Relaxed structures: P2/c InTaO4(110) on Cmc21 Cs2S3(010)

3 cells of InTaO4(110) on 2 of Cs2S3(010), with [1-10] along [100]; the film is strained by +3.5% and +1.4% in the plane and −2.1% along its normal. The learned potential PET-MAD placed the film on the substrate, for up to three pairs of terminations. DFT then relaxed up to 6 Å on each side of the interface, with the rest of the substrate held and the rest of the film rigid, and the same atoms of each slab alone.

The interface (32 Cs, 30 In, 120 O, 48 S and 30 Ta atoms), relaxed in r2SCAN+rVV10:
260
Lattice="7.6703 0 0 0 15.9702 0 0 0 53.76" pbc="T T F"
Cs 7.667 0.148 6.968
Cs 7.667 8.133 6.968
Cs 3.835 5.561 7.158
Cs 3.835 13.546 7.158
S 2.157 2.639 7.888
S 5.506 2.642 7.9
S 2.157 10.625 7.888
S 5.506 10.627 7.9
S 3.83 1.474 8.311
S 3.83 9.459 8.311
S 7.662 5.481 9.24
S 7.662 13.466 9.24
S 1.686 6.635 9.678
S 5.971 6.634 9.684
S 1.686 14.62 9.678
S 5.971 14.619 9.684
Cs 0.005 1.77 10.463
Cs 0.005 9.755 10.463
Cs 3.834 3.892 10.794
Cs 3.834 11.877 10.794
Cs 3.835 7.94 12.286
Cs 3.835 15.926 12.286
Cs 0 5.717 12.659
Cs 0 13.702 12.659
S 1.674 2.646 13.374
S 5.996 2.646 13.374
S 1.674 10.631 13.374
S 5.996 10.631 13.374
S 0 1.493 13.824
S 0 9.478 13.824
S 3.835 5.485 14.745
S 3.835 13.47 14.745
S 2.161 6.638 15.196
S 5.509 6.638 15.196
S 2.161 14.623 15.196
S 5.509 14.623 15.196
Cs 3.835 1.725 15.911
Cs 3.835 9.71 15.911
Cs 0 3.948 16.284
Cs 0 11.933 16.284
Cs 0 7.94 17.762
Cs 0 15.926 17.762
Cs 3.835 5.717 18.135
Cs 3.835 13.702 18.135
S 2.161 2.646 18.85
S 5.509 2.646 18.85
S 2.161 10.631 18.85
S 5.509 10.631 18.85
S 3.835 1.493 19.301
S 3.835 9.478 19.301
S 0 5.485 20.222
S 0 13.47 20.222
S 1.674 6.638 20.672
S 5.996 6.638 20.672
S 1.674 14.623 20.672
S 5.996 14.623 20.672
Cs 0 1.725 21.387
Cs 0 9.71 21.387
Cs 3.835 3.948 21.76
Cs 3.835 11.933 21.76
Cs 3.85 8.14 23.014
Cs 3.982 15.757 23.5
Cs 0.07 13.747 23.643
Cs 0.025 5.58 23.776
S 1.743 2.289 24.258
S 5.971 10.809 24.306
S 6.05 2.464 24.368
S 1.733 10.702 24.38
S 0.008 1.176 24.504
S 7.632 9.651 24.766
S 3.621 5.206 25.411
S 5.008 6.646 25.799
S 4.062 13.913 26.536
S 1.938 5.256 26.65
S 5.75 15.103 26.731
S 2.333 15.039 26.778
Cs 3.976 2.321 27.162
Cs 0.068 12.375 27.21
Cs 2.462 8.57 27.258
Cs 0.117 2.247 27.492
O 7.606 4.909 28.615
O 0.035 9.85 28.552
O 4.689 10.674 28.659
O 4.361 5.446 28.847
O 0.112 15.395 28.869
O 4.278 0.183 29.169
In 2.255 5.12 29.16
In 2.201 15.615 29.268
Ta 5.953 15.316 29.399
Ta 6.003 4.892 29.518
Ta 6.209 9.9 29.53
O 5.659 3.092 29.783
In 3.075 10.926 29.834
O 1.693 1.609 29.943
O 1.641 6.943 29.941
O 5.567 8.215 29.891
O 5.538 13.591 29.854
O 1.618 12.308 29.974
O 6.364 0.339 31.022
O 2.54 4.018 31.066
O 6.435 5.736 31.139
O 2.664 9.298 31.116
O 6.492 11.005 31.058
O 2.551 14.61 31.141
In 5.524 2.197 31.657
Ta 1.68 2.275 31.659
Ta 1.675 7.567 31.652
In 5.494 7.529 31.819
O 3.646 11.798 31.763
In 5.523 12.848 31.774
Ta 1.59 12.968 31.766
O 7.617 3.032 31.876
O 3.58 6.607 31.95
O 7.646 8.419 31.866
O 7.571 13.714 31.924
O 3.601 1.29 31.958
O 1.309 0.569 32.687
O 4.923 4.08 32.681
O 1.299 5.919 32.69
O 1.36 11.239 32.722
O 4.923 14.726 32.735
O 4.969 9.415 32.783
Ta 3.228 4.886 32.876
In 7.118 4.856 32.95
Ta 3.24 15.582 32.869
In 7.064 15.593 32.933
Ta 3.242 10.144 32.954
In 7.14 10.212 32.955
O 2.277 3.234 33.478
O 2.286 8.551 33.499
O 2.316 13.818 33.473
O 6.104 1.423 33.64
O 6.132 6.699 33.672
O 6.117 12.023 33.654
O 3.366 0.321 34.639
O 3.366 5.644 34.639
O 3.366 10.967 34.639
O 7.183 3.851 34.787
O 7.183 9.174 34.787
O 7.183 14.498 34.787
In 2.382 2.158 35.332
In 2.382 7.481 35.332
In 2.382 12.805 35.332
Ta 6.197 2.167 35.38
Ta 6.197 7.49 35.38
Ta 6.197 12.814 35.38
O 4.489 2.961 35.53
O 4.489 8.285 35.53
O 4.489 13.608 35.53
O 0.48 1.174 35.553
O 0.48 6.497 35.553
O 0.48 11.821 35.553
O 5.857 0.481 36.35
O 1.846 4.02 36.375
O 5.857 5.805 36.35
O 1.846 9.344 36.375
O 5.857 11.128 36.35
O 1.846 14.667 36.375
Ta 0.139 4.816 36.525
Ta 0.139 10.139 36.525
Ta 0.139 15.463 36.525
In 3.953 4.823 36.574
In 3.953 10.146 36.574
In 3.953 15.47 36.574
O 6.827 3.13 37.117
O 6.827 8.453 37.117
O 6.827 13.776 37.117
O 2.973 1.338 37.266
O 2.973 6.661 37.266
O 2.973 11.985 37.266
O 0.209 0.252 38.272
O 0.209 5.576 38.272
O 0.209 10.899 38.272
O 4.025 3.783 38.42
O 4.025 9.106 38.42
O 4.025 14.429 38.42
Ta 3.039 2.099 39.013
In 6.895 2.09 38.964
Ta 3.039 7.423 39.013
In 6.895 7.413 38.964
Ta 3.039 12.746 39.013
In 6.895 12.737 38.964
O 4.992 1.106 39.185
O 1.332 2.893 39.163
O 4.992 6.429 39.185
O 1.332 8.216 39.163
O 4.992 11.753 39.185
O 1.332 13.54 39.163
O 2.7 0.413 39.983
O 6.359 3.952 40.008
O 2.7 5.737 39.983
O 6.359 9.276 40.008
O 2.7 11.06 39.983
O 6.359 14.599 40.008
Ta 4.651 4.748 40.158
In 0.795 4.755 40.207
In 0.795 10.078 40.207
Ta 4.651 10.071 40.158
In 0.795 15.402 40.207
Ta 4.651 15.395 40.158
O 3.67 3.062 40.75
O 3.67 8.385 40.75
O 3.67 13.708 40.75
O 7.485 1.27 40.898
O 7.485 6.593 40.898
O 7.485 11.917 40.898
O 4.726 0.213 41.889
O 4.726 5.536 41.889
O 4.726 10.859 41.889
O 0.868 3.694 42.043
O 0.868 9.018 42.043
O 0.868 14.341 42.043
In 3.752 2.027 42.587
Ta 7.601 2.017 42.643
Ta 7.601 7.34 42.643
In 3.752 7.35 42.587
In 3.752 12.674 42.587
Ta 7.601 12.664 42.643
O 1.881 1.02 42.841
O 5.899 2.824 42.804
O 1.881 6.343 42.841
O 5.899 8.147 42.804
O 1.881 11.667 42.841
O 5.899 13.47 42.804
O 7.249 0.324 43.593
O 3.234 3.86 43.599
O 7.249 5.647 43.593
O 3.234 9.183 43.599
O 7.249 10.97 43.593
O 3.234 14.506 43.599
Ta 1.52 4.641 43.808
In 5.353 4.698 43.765
Ta 1.52 9.965 43.808
In 5.353 10.022 43.765
Ta 1.52 15.288 43.808
In 5.353 15.345 43.765
O 0.608 2.916 44.417
O 0.608 8.239 44.417
O 0.608 13.563 44.417
O 4.508 1.234 44.506
O 4.508 6.557 44.506
O 4.508 11.881 44.506
O 1.516 5.257 45.548
O 1.516 10.58 45.548
O 1.516 15.904 45.548
O 5.138 3.882 45.649
O 5.138 9.205 45.649
O 5.138 14.529 45.649
Ta 4.793 2.165 46.101
Ta 4.793 7.488 46.101
Ta 4.793 12.811 46.101
In 0.961 1.802 46.165
In 0.961 7.126 46.165
In 0.961 12.449 46.165
O 6.544 1.68 46.72
O 6.544 7.004 46.72
O 6.544 12.327 46.72
O 3.014 2.138 46.795
O 3.014 7.461 46.795
O 3.014 12.784 46.795

The strained slab of P2/c InTaO4(110) alone (30 In, 120 O and 30 Ta atoms), relaxed in r2SCAN+rVV10:
180
Lattice="7.6703 0 0 0 15.9702 0 0 0 32" pbc="T T F"
O 0.19 4.789 6.961
O 4.324 5.257 7.044
O 0.189 10.112 6.96
O 4.324 10.58 7.044
O 0.189 15.435 6.96
O 4.324 15.903 7.044
In 2.241 5.11 7.582
In 2.241 10.434 7.581
In 2.241 15.757 7.581
Ta 6.079 4.769 7.654
Ta 6.078 10.092 7.654
Ta 6.078 15.416 7.654
O 5.73 3.055 8.112
O 5.73 8.379 8.112
O 5.73 13.702 8.112
O 1.681 1.655 8.212
O 1.681 6.978 8.212
O 1.681 12.301 8.212
O 6.363 0.362 9.254
O 2.588 4 9.347
O 6.364 5.686 9.254
O 2.588 9.323 9.347
O 6.363 11.009 9.254
O 2.588 14.647 9.347
In 5.517 2.226 9.996
Ta 1.676 2.274 9.951
In 5.517 7.55 9.996
Ta 1.676 7.597 9.951
Ta 1.676 12.921 9.951
In 5.516 12.873 9.996
O 3.615 1.273 10.168
O 7.631 3.054 10.163
O 3.615 6.596 10.168
O 7.631 8.377 10.163
O 3.615 11.92 10.168
O 7.631 13.7 10.163
O 1.315 0.575 10.928
O 1.315 5.898 10.928
O 1.315 11.222 10.928
O 4.962 4.098 10.967
O 4.961 9.422 10.967
O 4.962 14.745 10.967
Ta 3.258 4.905 11.123
Ta 3.258 10.228 11.123
Ta 3.258 15.552 11.123
In 7.107 4.892 11.176
In 7.107 10.215 11.176
In 7.107 15.539 11.176
O 2.322 3.227 11.72
O 2.322 8.55 11.72
O 2.322 13.874 11.72
O 6.135 1.386 11.879
O 6.135 6.71 11.879
O 6.135 12.033 11.879
O 3.383 0.324 12.869
O 3.383 5.647 12.869
O 3.383 10.971 12.869
O 7.199 3.854 13.017
O 7.199 9.177 13.017
O 7.199 14.501 13.017
In 2.399 2.161 13.562
Ta 6.214 2.17 13.611
In 2.399 7.485 13.562
Ta 6.214 7.494 13.611
In 2.399 12.808 13.562
Ta 6.214 12.817 13.611
O 0.496 1.177 13.783
O 4.506 2.964 13.76
O 0.496 6.501 13.783
O 4.506 8.288 13.76
O 0.496 11.824 13.783
O 4.506 13.611 13.76
O 5.874 0.485 14.58
O 1.863 4.024 14.605
O 5.874 5.808 14.58
O 1.863 9.347 14.605
O 5.874 11.132 14.58
O 1.863 14.67 14.605
Ta 0.156 4.819 14.755
In 3.97 4.826 14.804
Ta 0.156 10.143 14.755
In 3.97 10.15 14.804
Ta 0.156 15.466 14.755
In 3.97 15.473 14.804
O 6.844 3.133 15.347
O 6.844 8.456 15.347
O 6.844 13.78 15.347
O 2.99 1.341 15.496
O 2.99 6.665 15.496
O 2.99 11.988 15.496
O 0.226 0.256 16.502
O 0.226 5.579 16.502
O 0.226 10.902 16.502
O 4.042 3.786 16.65
O 4.042 9.109 16.65
O 4.042 14.433 16.65
Ta 3.056 2.102 17.243
In 6.912 2.093 17.194
Ta 3.056 7.426 17.243
In 6.912 7.417 17.194
Ta 3.056 12.749 17.243
In 6.912 12.74 17.194
O 5.009 1.109 17.415
O 1.349 2.896 17.393
O 5.009 6.433 17.415
O 1.349 8.22 17.393
O 5.009 11.756 17.415
O 1.349 13.543 17.393
O 2.717 0.417 18.213
O 6.376 3.955 18.238
O 2.717 5.74 18.213
O 6.376 9.279 18.238
O 2.717 11.063 18.213
O 6.376 14.602 18.238
In 0.812 4.758 18.437
Ta 4.668 4.751 18.388
In 0.812 10.082 18.437
Ta 4.668 10.075 18.388
In 0.812 15.405 18.437
Ta 4.668 15.398 18.388
O 3.687 3.065 18.98
O 3.687 8.388 18.98
O 3.687 13.712 18.98
O 7.502 1.273 19.128
O 7.502 6.596 19.128
O 7.502 11.92 19.128
O 4.743 0.216 20.119
O 4.743 5.539 20.119
O 4.743 10.863 20.119
O 0.884 3.697 20.273
O 0.884 9.021 20.273
O 0.884 14.344 20.273
In 3.769 2.03 20.817
In 3.769 7.353 20.817
In 3.769 12.677 20.817
Ta 7.618 2.02 20.873
Ta 7.618 7.344 20.873
Ta 7.618 12.667 20.873
O 5.916 2.827 21.034
O 5.916 8.15 21.034
O 5.916 13.474 21.034
O 1.898 1.023 21.071
O 1.898 6.346 21.071
O 1.898 11.67 21.071
O 7.266 0.327 21.823
O 3.251 3.863 21.829
O 7.266 5.65 21.823
O 3.251 9.186 21.829
O 7.266 10.974 21.823
O 3.251 14.51 21.829
Ta 1.537 4.645 22.038
In 5.37 4.702 21.995
Ta 1.537 9.968 22.038
In 5.37 10.025 21.995
Ta 1.537 15.291 22.038
In 5.37 15.348 21.995
O 0.624 2.919 22.647
O 0.624 8.243 22.647
O 0.624 13.566 22.647
O 4.524 1.237 22.736
O 4.524 6.561 22.736
O 4.524 11.884 22.736
O 1.532 5.26 23.778
O 1.532 10.584 23.778
O 1.532 15.907 23.778
O 5.154 3.885 23.879
O 5.154 9.209 23.879
O 5.154 14.532 23.879
Ta 4.81 2.168 24.331
Ta 4.81 7.491 24.331
Ta 4.81 12.815 24.331
In 0.977 1.806 24.395
In 0.977 7.129 24.395
In 0.977 12.452 24.395
O 6.561 1.684 24.95
O 6.561 7.007 24.95
O 6.561 12.331 24.95
O 3.031 2.141 25.025
O 3.031 7.464 25.025
O 3.031 12.788 25.025
